Relaxed surfaces of TiSi2 (I41/amd)

Miller indices refer to the conventional cell with roughly a = 3.5 Å, c = 27.0 Å. A slab's termination, or an adsorbate's site, needn't be the most stable one. Unless it was free, the lattice is the bulk crystal's, which may come from another functional.

A (116) slab (32 Si and 16 Ti atoms), relaxed in RPBE:
48
Lattice="5.0713 0 0 0 15.6269 0 0 0 21.664" pbc="T T F"
Si 3.842 6.607 7.189
Si 2.497 14.421 7.189
Si 2.513 4.622 7.442
Si 3.827 12.436 7.442
Si 1.249 1.627 7.458
Si 3.788 1.62 7.465
Ti 5.039 4.055 7.519
Si 0.019 9.441 7.458
Si 2.551 9.433 7.465
Ti 1.3 11.868 7.519
Ti 1.281 7.05 7.732
Ti 5.059 14.863 7.732
Si 1.282 5.237 9.538
Si 5.057 13.05 9.538
Ti 2.53 2.805 9.602
Ti 3.809 10.619 9.602
Si 1.257 0.432 9.709
Si 3.797 0.419 9.706
Si 0.011 8.245 9.709
Si 2.542 8.233 9.706
Ti 3.792 5.844 9.806
Ti 2.547 13.657 9.806
Si 5.061 3.225 9.888
Si 1.278 11.039 9.888
Si 3.813 4.169 11.776
Si 2.526 11.983 11.776
Ti 0.012 1.551 11.859
Ti 1.256 9.364 11.859
Si 0.006 6.975 11.958
Si 2.547 6.963 11.955
Si 1.262 14.788 11.958
Si 3.792 14.776 11.955
Si 2.521 2.158 12.126
Ti 1.274 4.589 12.062
Si 3.818 9.971 12.126
Ti 5.065 12.403 12.062
Ti 2.523 0.344 13.932
Ti 3.816 8.158 13.932
Ti 3.835 3.339 14.145
Ti 2.504 11.153 14.145
Si 1.291 2.772 14.222
Si 0.015 5.775 14.199
Si 2.555 5.767 14.206
Si 5.048 10.585 14.222
Si 1.253 13.588 14.199
Si 3.785 13.581 14.206
Si 5.033 0.787 14.475
Si 1.306 8.6 14.475

A (116) slab with H added as an adsorbate (1 H, 32 Si and 16 Ti atoms), relaxed in RPBE with the first 24 atoms held:
49
Lattice="5.0713 0 0 0 15.6269 0 0 0 21.664" pbc="T T F"
Si 3.842 6.607 5.939
Si 2.497 14.421 5.939
Si 1.249 1.627 6.208
Si 3.788 1.62 6.215
Si 2.513 4.622 6.192
Si 0.019 9.441 6.208
Si 2.551 9.433 6.215
Si 3.827 12.436 6.192
Ti 5.039 4.055 6.269
Ti 1.3 11.868 6.269
Ti 1.281 7.05 6.482
Ti 5.059 14.863 6.482
Si 1.282 5.237 8.288
Si 5.057 13.05 8.288
Ti 2.53 2.805 8.352
Ti 3.809 10.619 8.352
Si 1.257 0.432 8.459
Si 3.797 0.419 8.456
Si 0.011 8.245 8.459
Si 2.542 8.233 8.456
Si 5.061 3.225 8.638
Ti 3.792 5.844 8.556
Si 1.278 11.039 8.638
Ti 2.547 13.657 8.556
Si 3.797 4.153 10.531
Si 2.531 11.978 10.524
Ti 0.005 1.546 10.608
Ti 1.259 9.368 10.612
Si 2.532 6.963 10.716
Si 5.067 7.006 10.656
Si 1.271 14.786 10.718
Si 3.801 14.771 10.707
Ti 1.247 4.6 10.837
Ti 0.001 12.407 10.811
Si 2.527 2.134 10.855
Si 3.818 9.968 10.876
Ti 2.541 0.35 12.677
Ti 3.833 8.154 12.687
Si 1.306 2.733 12.919
Ti 3.874 3.391 12.938
Si 2.532 5.797 12.924
Ti 2.507 11.168 12.9
Si 5.064 5.798 12.962
Si 5.05 10.594 12.966
Si 1.261 13.594 12.97
Si 3.794 13.586 12.959
Si 5.045 0.76 13.225
Si 1.319 8.632 13.246
H 4.918 4.626 14.093

A (116) slab with H added as an adsorbate (1 H, 32 Si and 16 Ti atoms), relaxed in RPBE with the first 24 atoms held:
49
Lattice="5.0713 0 0 0 15.6269 0 0 0 21.664" pbc="T T F"
Si 3.842 6.607 5.939
Si 2.497 14.421 5.939
Si 1.249 1.627 6.208
Si 3.788 1.62 6.215
Si 2.513 4.622 6.192
Si 0.019 9.441 6.208
Si 2.551 9.433 6.215
Si 3.827 12.436 6.192
Ti 5.039 4.055 6.269
Ti 1.3 11.868 6.269
Ti 1.281 7.05 6.482
Ti 5.059 14.863 6.482
Si 1.282 5.237 8.288
Si 5.057 13.05 8.288
Ti 2.53 2.805 8.352
Ti 3.809 10.619 8.352
Si 1.257 0.432 8.459
Si 3.797 0.419 8.456
Si 0.011 8.245 8.459
Si 2.542 8.233 8.456
Si 5.061 3.225 8.638
Ti 3.792 5.844 8.556
Si 1.278 11.039 8.638
Ti 2.547 13.657 8.556
Si 3.807 4.157 10.521
Si 2.532 11.987 10.529
Ti 0.003 1.556 10.611
Ti 1.271 9.363 10.611
Si 0.004 6.972 10.722
Si 2.549 6.952 10.703
Si 1.262 14.789 10.718
Si 3.792 14.778 10.713
Ti 1.266 4.597 10.807
Ti 0.004 12.411 10.797
Si 2.51 2.159 10.873
Si 3.826 9.975 10.884
Ti 2.517 0.357 12.683
Ti 3.74 8.171 12.708
Ti 3.823 3.337 12.896
Ti 2.536 11.178 12.907
Si 1.28 2.792 12.975
Si 2.505 5.747 13.001
Si 5.056 5.74 12.991
Si 0.006 10.631 12.958
Si 1.259 13.588 12.967
Si 3.796 13.59 12.965
Si 1.217 8.474 13.12
Si 5.029 0.802 13.23
H 2.513 9.344 13.865

A (116) slab with H added as an adsorbate (1 H, 32 Si and 16 Ti atoms), relaxed in RPBE with the first 24 atoms held:
49
Lattice="5.0713 0 0 0 15.6269 0 0 0 21.664" pbc="T T F"
Si 3.842 6.607 5.939
Si 2.497 14.421 5.939
Si 1.249 1.627 6.208
Si 3.788 1.62 6.215
Si 2.513 4.622 6.192
Si 0.019 9.441 6.208
Si 2.551 9.433 6.215
Si 3.827 12.436 6.192
Ti 5.039 4.055 6.269
Ti 1.3 11.868 6.269
Ti 1.281 7.05 6.482
Ti 5.059 14.863 6.482
Si 1.282 5.237 8.288
Si 5.057 13.05 8.288
Ti 2.53 2.805 8.352
Ti 3.809 10.619 8.352
Si 1.257 0.432 8.459
Si 3.797 0.419 8.456
Si 0.011 8.245 8.459
Si 2.542 8.233 8.456
Si 5.061 3.225 8.638
Ti 3.792 5.844 8.556
Si 1.278 11.039 8.638
Ti 2.547 13.657 8.556
Si 3.813 4.181 10.52
Si 2.52 11.979 10.522
Ti 0.023 1.533 10.635
Ti 1.263 9.37 10.613
Si 0.007 6.984 10.718
Si 2.551 6.975 10.712
Si 1.246 14.769 10.729
Si 3.775 14.773 10.716
Ti 1.265 4.607 10.809
Ti 5.057 12.385 10.779
Si 2.533 2.163 10.889
Si 3.826 9.974 10.869
Ti 2.472 0.341 12.705
Ti 3.823 8.187 12.684
Si 1.305 2.903 12.922
Ti 3.833 3.433 12.908
Ti 2.523 11.141 12.887
Si 1.283 13.482 12.929
Si 0.029 5.811 12.974
Si 2.556 5.805 12.97
Si 5.066 10.616 12.967
Si 3.825 13.605 12.974
Si 1.308 8.619 13.231
Si 4.91 1.001 13.283
H 0.977 0.266 14.092

A (001) slab (8 Si and 4 Ti atoms), relaxed in RPBE:
12
Lattice="3.5859 0 0 0 3.5859 0 0 0 26.7311" pbc="T T F"
Si 0 0 7.465
Ti 1.793 1.793 7.959
Si 1.793 0 9.943
Si 0 1.793 9.947
Ti 0 0 11.963
Si 1.793 1.793 12.555
Si 0 1.793 14.176
Ti 1.793 0 14.768
Si 0 0 16.788
Si 1.793 1.793 16.784
Ti 0 1.793 18.772
Si 1.793 0 19.266

A (001) slab with H added as an adsorbate (1 H, 16 Si and 8 Ti atoms), relaxed in RPBE with the first 16 atoms held:
25
Lattice="3.5859 3.5859 0 -3.5859 3.5859 0 0 0 26.7311" pbc="T T F"
Si 0 0 6.215
Si 0 3.586 6.215
Ti -1.793 1.793 6.709
Ti 1.793 1.793 6.709
Si 0 1.793 8.697
Si -1.793 3.586 8.693
Si 1.793 3.586 8.693
Si 0 5.379 8.697
Ti 0 0 10.713
Ti 0 3.586 10.713
Si -1.793 1.793 11.305
Si 1.793 1.793 11.305
Si 0 1.793 12.926
Si 0 5.379 12.926
Ti -1.793 3.586 13.518
Ti 1.793 3.586 13.518
Si 0 0 15.568
Si -1.793 1.795 15.56
Si 0 3.586 15.568
Si -1.793 5.377 15.56
Ti 0 1.793 17.546
Ti 0 5.379 17.546
Si 1.793 3.586 17.918
Si -1.793 3.586 18.531
H -1.793 3.586 20.057

A (001) slab with H added as an adsorbate (1 H, 16 Si and 8 Ti atoms), relaxed in RPBE with the first 16 atoms held:
25
Lattice="3.5859 3.5859 0 -3.5859 3.5859 0 0 0 26.7311" pbc="T T F"
Si 0 0 6.215
Si 0 3.586 6.215
Ti -1.793 1.793 6.709
Ti 1.793 1.793 6.709
Si 0 1.793 8.697
Si -1.793 3.586 8.693
Si 1.793 3.586 8.693
Si 0 5.379 8.697
Ti 0 0 10.713
Ti 0 3.586 10.713
Si -1.793 1.793 11.305
Si 1.793 1.793 11.305
Si 0 1.793 12.926
Si 0 5.379 12.926
Ti -1.793 3.586 13.518
Ti 1.793 3.586 13.518
Si 0 0.003 15.555
Si -1.793 1.794 15.563
Si 1.788 1.79 15.552
Si 0 3.586 15.568
Ti 0.019 5.354 17.496
Ti 0.049 1.741 17.61
Si 1.817 3.559 17.918
Si -1.816 3.604 18.258
H 0.863 0.932 19.292

A (001) slab (16 Si and 8 Ti atoms), relaxed in RPBE with the first 16 atoms held:
24
Lattice="3.5859 3.5859 0 -3.5859 3.5859 0 0 0 26.7311" pbc="T T F"
Si 0 0 6.215
Si 0 3.586 6.215
Ti -1.793 1.793 6.709
Ti 1.793 1.793 6.709
Si 0 1.793 8.697
Si -1.793 3.586 8.693
Si 1.793 3.586 8.693
Si 0 5.379 8.697
Ti 0 0 10.713
Ti 0 3.586 10.713
Si -1.793 1.793 11.305
Si 1.793 1.793 11.305
Si 0 1.793 12.926
Si 0 5.379 12.926
Ti -1.793 3.586 13.518
Ti 1.793 3.586 13.518
Si 0 0 15.538
Si -1.793 1.792 15.532
Si 1.793 1.794 15.532
Si 0 3.586 15.538
Ti 0 1.793 17.525
Ti 0 5.379 17.525
Si -1.793 3.586 17.991
Si 1.793 3.586 18

A (001) slab (8 Si and 4 Ti atoms), relaxed in r2SCAN:
12
Lattice="3.5483 0 0 0 3.5483 0 0 0 26.5971" pbc="T T F"
Si 0 1.774 7.464
Ti 1.774 0 7.95
Si 0 0 9.915
Si 1.774 1.774 9.918
Ti 0 1.774 11.915
Si 1.774 0 12.505
Si 1.774 1.774 14.092
Ti 0 0 14.682
Si 1.774 0 16.679
Si 0 1.774 16.682
Ti 1.774 1.774 18.648
Si 0 0 19.133

A (116) slab (40 Si and 20 Ti atoms), relaxed in r2SCAN:
60
Lattice="5.0181 0 0 0 15.4423 0 0 0 23.7853" pbc="T T F"
Si 3.8 6.473 7.19
Si 2.472 14.194 7.19
Si 1.238 1.592 7.427
Si 3.748 1.577 7.446
Si 0.016 9.313 7.427
Si 2.525 9.298 7.446
Ti 4.987 3.975 7.513
Si 2.486 4.523 7.452
Ti 1.285 11.696 7.513
Si 3.787 12.244 7.452
Ti 1.268 6.937 7.726
Ti 5.004 14.659 7.726
Si 1.275 5.145 9.501
Si 4.998 12.866 9.501
Ti 2.503 2.743 9.59
Ti 3.769 10.465 9.59
Si 1.256 0.395 9.661
Si 3.76 0.391 9.666
Si 2.512 8.112 9.666
Si 5.017 8.117 9.661
Ti 3.754 5.744 9.803
Ti 2.519 13.465 9.803
Si 5.015 3.176 9.864
Si 1.258 10.897 9.864
Si 3.768 4.013 11.73
Si 2.505 11.734 11.73
Ti 5.016 1.505 11.781
Ti 1.256 9.226 11.781
Si 0.009 6.881 11.893
Si 2.524 6.881 11.893
Si 1.246 14.603 11.893
Si 3.749 14.603 11.893
Ti 1.256 4.536 12.004
Ti 5.016 12.257 12.004
Si 2.505 2.029 12.056
Si 3.768 9.75 12.056
Si 1.258 2.866 13.922
Si 5.015 10.587 13.922
Ti 2.519 0.298 13.982
Ti 3.754 8.019 13.982
Si 5.017 5.646 14.125
Si 2.512 5.651 14.12
Si 1.256 13.367 14.125
Si 3.76 13.372 14.12
Ti 3.769 3.298 14.195
Ti 2.503 11.019 14.195
Si 4.998 0.897 14.284
Si 1.275 8.618 14.284
Ti 1.268 6.825 16.059
Ti 5.004 14.547 16.059
Si 3.787 1.519 16.333
Ti 1.285 2.067 16.272
Si 2.525 4.465 16.339
Si 2.486 9.24 16.333
Ti 4.987 9.788 16.272
Si 3.748 12.186 16.339
Si 0.016 4.449 16.359
Si 1.238 12.17 16.359
Si 3.8 7.29 16.595
Si 2.472 15.011 16.595

A (118) slab (48 Si and 24 Ti atoms), relaxed in r2SCAN:
72
Lattice="5.0181 0 0 2.509 16.8087 0 0 0 26.8353" pbc="T T F"
Si 5.019 14.774 7.365
Ti 2.516 14.67 7.827
Si 1.278 0.21 7.859
Si 3.777 0.206 7.865
Ti 5.017 2.536 8.231
Si 2.511 3.1 8.243
Si 3.825 5.06 8.244
Ti 1.288 5.414 8.828
Si 2.559 7.761 8.829
Si 5.051 7.778 8.814
Si 2.452 12.451 9.045
Si 3.854 10.582 9.137
Ti 6.337 10.083 9.173
Ti 5.004 13.156 9.612
Si 3.773 15.516 9.885
Si 6.272 15.504 9.879
Ti 2.511 1.054 10.126
Si 1.289 3.429 10.365
Si 5.024 1.448 10.47
Ti 3.767 3.975 10.738
Si 2.526 6.333 10.903
Si 5.033 6.34 10.9
Ti 3.768 8.662 11.106
Si 5.007 11.083 11.242
Si 6.273 9.06 11.43
Ti 2.513 11.616 11.64
Si 6.27 13.948 11.837
Si 3.754 13.95 11.835
Ti 2.51 16.318 12.122
Si 2.515 0.004 12.444
Si 3.772 2.026 12.407
Ti 1.256 2.495 12.779
Si 2.533 4.837 12.961
Si 5.029 4.841 12.957
Ti 1.262 7.162 13.147
Si 2.505 9.662 13.366
Si 3.767 7.641 13.469
Ti 5.011 10.141 13.688
Si 3.74 12.466 13.875
Si 6.262 12.462 13.878
Ti 5.017 14.808 14.056
Si 1.249 0.49 14.391
Si 2.501 15.277 14.428
Ti 3.762 0.985 14.713
Si 2.518 3.353 15.001
Si 5.021 3.355 14.998
Ti 3.759 5.688 15.195
Si 5.017 8.243 15.406
Si 1.265 6.22 15.594
Ti 2.505 8.641 15.729
Si 3.747 10.97 15.932
Si 6.257 10.963 15.935
Ti 2.505 13.328 16.098
Si 6.266 15.855 16.365
Si 4.984 13.874 16.471
Ti 3.762 16.25 16.709
Si 2.499 1.787 16.95
Si 5.019 1.799 16.956
Ti 1.269 4.147 17.223
Si 2.418 6.721 17.699
Ti 4.954 7.22 17.662
Si 3.82 4.852 17.79
Si 3.713 9.542 18.006
Si 6.239 9.525 18.022
Ti 4.984 11.889 18.008
Si 2.448 12.243 18.591
Si 3.762 14.203 18.593
Ti 6.274 14.767 18.604
Si 2.485 0.285 18.976
Si 5.005 0.289 18.97
Ti 3.757 2.633 19.008
Si 1.253 2.529 19.47

A (105) slab (32 Si and 16 Ti atoms), relaxed in r2SCAN:
48
Lattice="3.5483 0 0 -1.7742 16.14 0 0 0 25.9471" pbc="T T F"
Si 0 4.53 7.361
Si 0 8.021 7.384
Si 1.774 15.427 7.914
Ti 0 2.011 7.97
Si 1.774 12.134 8.108
Ti 1.774 6.348 8.502
Ti 1.774 9.546 8.586
Si 1.774 3.712 8.823
Si 1.774 0.435 8.896
Ti 0 13.877 9.242
Si 0 11.267 9.536
Si 0 8.038 9.694
Si 0 5.742 10.257
Si 0 2.694 10.408
Ti 0 0.044 10.769
Si 1.774 13.345 10.987
Si 1.774 10.291 11.11
Ti 1.774 4.35 11.503
Ti 1.774 7.655 11.513
Si 1.774 1.712 11.866
Si 0 14.682 11.878
Ti 0 11.941 12.241
Si 0 6.164 12.624
Si 0 9.329 12.592
Si 0 3.907 13.323
Si 0 0.742 13.355
Ti 1.774 14.27 13.706
Si 1.774 8.359 14.081
Si 1.774 11.529 14.069
Ti 1.774 2.416 14.434
Ti 1.774 5.721 14.444
Si 0 15.92 14.837
Si 0 12.866 14.96
Ti 0 10.027 15.178
Si 0 7.377 15.539
Si 0 4.329 15.69
Si 0 2.033 16.254
Si 1.774 14.944 16.411
Ti 1.774 12.334 16.705
Si 1.774 6.359 17.124
Si 1.774 9.636 17.051
Ti 1.774 0.525 17.361
Ti 1.774 3.723 17.445
Si 0 14.077 17.839
Ti 0 8.06 17.978
Si 0 10.784 18.033
Si 0 2.05 18.563
Si 0 5.541 18.586

A (114) slab (40 Si and 20 Ti atoms), relaxed in r2SCAN with the first 24 atoms held:
60
Lattice="5.0181 0 0 2.509 14.3871 0 0 0 26.1807" pbc="T T F"
Si 3.764 8.033 10.877
Ti 6.273 8.589 11.084
Ti 5.018 5.553 11.293
Si 2.509 6.109 11.5
Si 1.255 3.255 11.776
Si 3.764 3.255 11.776
Si 2.509 0.402 12.053
Ti 5.018 0.958 12.26
Ti 3.764 12.309 12.469
Si 6.273 12.865 12.675
Si 2.509 10.011 12.952
Si 5.018 10.011 12.952
Si 1.255 7.158 13.229
Ti 3.764 7.714 13.435
Ti 2.509 4.678 13.644
Si 5.018 5.234 13.851
Si 1.255 2.38 14.128
Si 3.764 2.38 14.128
Si 2.509 13.914 14.404
Ti 2.509 0.082 14.611
Ti 6.273 11.434 14.82
Si 3.764 11.99 15.027
Si 2.509 9.136 15.303
Si 5.018 9.136 15.303
Si 2.485 2.107 7.263
Ti 5.004 2.56 7.687
Si 3.778 0.209 7.804
Ti 3.78 14.086 7.919
Si 2.51 11.731 8.153
Si 5.021 11.727 8.185
Si 6.313 8.9 8.372
Ti 3.781 9.439 8.812
Si 4.997 7.032 8.965
Ti 2.482 6.497 9.065
Si 1.269 4.156 9.314
Si 3.765 4.165 9.291
Si 5.006 1.185 9.731
Ti 2.527 1.783 9.932
Ti 6.272 13.194 10.127
Si 3.764 13.663 10.351
Si 2.507 10.896 10.548
Si 5.023 10.893 10.558
Si 3.774 6.344 15.574
Ti 1.266 6.811 15.755
Ti 5.028 3.821 16.002
Si 2.494 4.452 16.227
Si 1.239 1.514 16.448
Si 3.757 1.521 16.43
Ti 2.453 13.588 16.941
Ti 3.769 10.569 17.075
Si 4.959 13.008 17.069
Si 6.29 11.078 17.493
Si 2.524 8.255 17.716
Si 5.04 8.276 17.694
Ti 3.796 5.893 18.015
Si 1.286 5.359 18.155
Ti 2.492 2.912 18.257
Si 1.247 0.66 18.692
Si 3.748 0.697 18.675
Si 4.975 3.441 18.705

A (112) slab (40 Si and 20 Ti atoms), relaxed in r2SCAN:
60
Lattice="5.0181 0 0 0 13.7151 0 0 0 27.0335" pbc="T T F"
Si 3.767 6.838 7.546
Si 1.249 6.777 7.557
Si 2.453 4.127 7.985
Si 1.269 10.901 8.01
Ti 4.996 4.705 8.334
Ti 3.776 11.407 8.325
Si 4.976 9.038 8.723
Si 3.785 2.34 8.835
Ti 1.278 1.845 9.042
Ti 2.468 8.547 8.988
Si 0.018 13.287 9.608
Si 2.507 13.287 9.629
Si 1.244 6.371 9.927
Si 3.747 6.369 9.914
Si 3.81 10.37 10.546
Si 4.985 3.564 10.598
Ti 2.506 4.2 10.721
Ti 1.273 11.04 10.675
Ti 3.767 1.293 11.394
Ti 5.014 8.113 11.426
Si 1.259 1.837 11.538
Si 2.496 8.684 11.542
Si 0.003 12.807 12.156
Si 2.517 12.805 12.162
Si 1.244 5.929 12.378
Si 3.753 5.921 12.374
Si 1.254 10.04 13.039
Si 2.504 3.18 13.072
Ti 3.766 10.604 13.121
Ti 0.002 3.76 13.182
Ti 1.252 0.803 13.852
Ti 2.507 7.673 13.912
Si 3.768 1.383 13.961
Si 0.001 8.238 13.994
Si 0.011 12.349 14.655
Si 2.52 12.357 14.659
Si 1.251 5.471 14.878
Si 3.755 5.473 14.872
Si 5.013 2.726 15.496
Si 3.776 9.594 15.491
Ti 2.506 3.269 15.639
Ti 1.259 10.165 15.608
Ti 3.767 0.362 16.313
Si 1.288 0.999 16.436
Ti 5 7.237 16.359
Si 2.462 7.908 16.488
Si 0.01 11.906 17.106
Si 2.526 11.908 17.119
Si 1.237 4.99 17.425
Si 3.766 4.991 17.405
Ti 4.995 2.717 17.992
Ti 3.805 9.731 18.045
Si 2.488 2.223 18.199
Si 1.296 9.24 18.31
Ti 2.497 6.871 18.708
Ti 1.277 13.572 18.7
Si 3.819 0.436 19.049
Si 5.003 7.376 19.024
Si 2.506 11.44 19.487
Si 0.006 11.501 19.477

A (110) slab (40 Si and 20 Ti atoms), relaxed in r2SCAN:
60
Lattice="5.0181 0 0 -2.509 13.4836 0 0 0 25.9907" pbc="T T F"
Si 1.231 2.587 7.257
Si 1.278 10.896 7.257
Ti 3.746 2.058 7.489
Si -1.255 6.742 7.513
Si 1.255 6.742 7.521
Ti -1.237 11.425 7.489
Si 2.529 4.28 8.32
Si -0.02 9.203 8.32
Si 0 0 8.446
Si 2.509 0 8.462
Ti 0.025 4.767 8.632
Ti 2.485 8.716 8.632
Ti 1.236 2.026 9.874
Si 3.717 2.683 9.863
Si -1.255 6.742 9.93
Si 1.255 6.742 9.937
Si -1.208 10.8 9.863
Ti 1.273 11.458 9.874
Si 0 0 11.016
Si 2.509 0 11.014
Si 0.008 4.177 11.131
Ti 2.509 4.765 11.117
Ti 0 8.719 11.117
Si 2.501 9.307 11.131
Ti 3.766 1.994 12.349
Ti -1.257 11.489 12.349
Si 1.255 2.572 12.368
Si -1.255 6.742 12.44
Si 1.255 6.742 12.44
Si 1.254 10.912 12.368
Si 0 0 13.551
Si 2.509 0 13.551
Si 2.509 4.17 13.622
Ti -0.003 4.748 13.642
Ti 2.512 8.736 13.642
Si 0 9.314 13.622
Ti 1.255 1.977 14.873
Si 3.756 2.565 14.859
Si -1.247 10.919 14.859
Ti 1.254 11.507 14.873
Si -1.255 6.742 14.975
Si 1.255 6.742 14.977
Si 0 0 16.06
Si 2.509 0 16.054
Si 0.046 4.058 16.127
Ti 2.527 4.716 16.117
Ti -0.018 8.768 16.117
Si 2.463 9.425 16.127
Ti 3.739 1.975 17.359
Ti -1.23 11.509 17.359
Si -1.255 6.742 17.545
Si 1.255 6.742 17.529
Si 1.234 2.461 17.671
Si 1.275 11.022 17.671
Si 0 0 18.478
Si 2.509 0 18.469
Ti 0.018 4.683 18.501
Ti 2.491 8.8 18.501
Si 2.532 4.154 18.734
Si -0.023 9.329 18.734

A (106) slab (64 Si and 32 Ti atoms), relaxed in r2SCAN:
96
Lattice="3.5483 0 0 0 34.3583 0 0 0 25.8401" pbc="T T F"
Si 0 8.46 7.284
Si 0 3.192 7.412
Si 0 34.232 7.365
Si 0 11.931 7.592
Ti 0 5.904 7.686
Ti 0 31.664 7.735
Si 1.774 29.951 8.215
Si 1.774 4.262 8.478
Ti 1.774 1.552 8.611
Ti 1.774 10.176 8.57
Si 1.774 7.526 8.677
Si 1.774 15.969 8.653
Si 1.774 24.515 8.691
Si 1.774 33.279 8.748
Si 1.774 19.279 8.762
Si 1.774 27.759 8.844
Ti 1.774 13.351 8.912
Ti 1.774 21.975 9.076
Si 0 20.328 9.844
Si 0 11.758 9.895
Ti 0 17.613 9.933
Si 0 14.987 10.002
Ti 0 26.213 9.992
Si 0 23.588 10.095
Si 0 6.377 10.172
Ti 0 29.524 10.227
Si 0 32.18 10.207
Si 0 0.879 10.318
Ti 0 3.707 10.308
Si 0 9.424 10.27
Si 1.774 27.894 11.22
Si 1.774 2.137 11.317
Ti 1.774 7.934 11.401
Si 1.774 5.275 11.545
Si 1.774 13.878 11.487
Si 1.774 31.05 11.519
Ti 1.774 33.725 11.451
Si 1.774 16.939 11.624
Si 1.774 22.464 11.572
Ti 1.774 11.22 11.678
Ti 1.774 19.797 11.677
Si 1.774 25.556 11.723
Si 0 18.199 12.623
Si 0 9.641 12.663
Ti 0 15.425 12.749
Ti 0 24.021 12.806
Si 0 12.794 12.887
Si 0 21.362 12.933
Si 0 29.97 12.907
Si 0 4.18 12.953
Ti 0 27.312 13.034
Ti 0 1.549 13.091
Si 0 7.333 13.177
Si 0 33.134 13.217
Si 1.774 25.777 14.117
Si 1.774 0.035 14.216
Ti 1.774 5.754 14.162
Ti 1.774 31.535 14.163
Si 1.774 11.699 14.295
Si 1.774 20.282 14.321
Si 1.774 28.868 14.268
Si 1.774 3.096 14.354
Ti 1.774 9.04 14.439
Ti 1.774 17.607 14.389
Si 1.774 14.836 14.524
Si 1.774 23.438 14.62
Ti 0 13.267 15.532
Si 0 16.095 15.522
Si 0 7.55 15.57
Si 0 19.152 15.633
Ti 0 21.808 15.613
Si 0 10.597 15.668
Si 0 27.745 15.745
Si 0 1.987 15.838
Ti 0 25.119 15.848
Si 0 5.216 15.945
Ti 0 33.719 15.907
Si 0 31.004 15.996
Ti 1.774 29.357 16.764
Ti 1.774 3.623 16.928
Si 1.774 23.573 16.996
Si 1.774 18.053 17.092
Si 1.774 26.817 17.15
Si 1.774 32.053 17.078
Si 1.774 1.005 17.187
Si 1.774 9.448 17.163
Ti 1.774 15.422 17.229
Ti 1.774 6.798 17.27
Si 1.774 12.712 17.362
Si 1.774 21.382 17.625
Ti 0 19.668 18.106
Si 0 5.043 18.248
Ti 0 11.07 18.154
Si 0 13.782 18.428
Si 0 17.1 18.475
Si 0 8.514 18.556
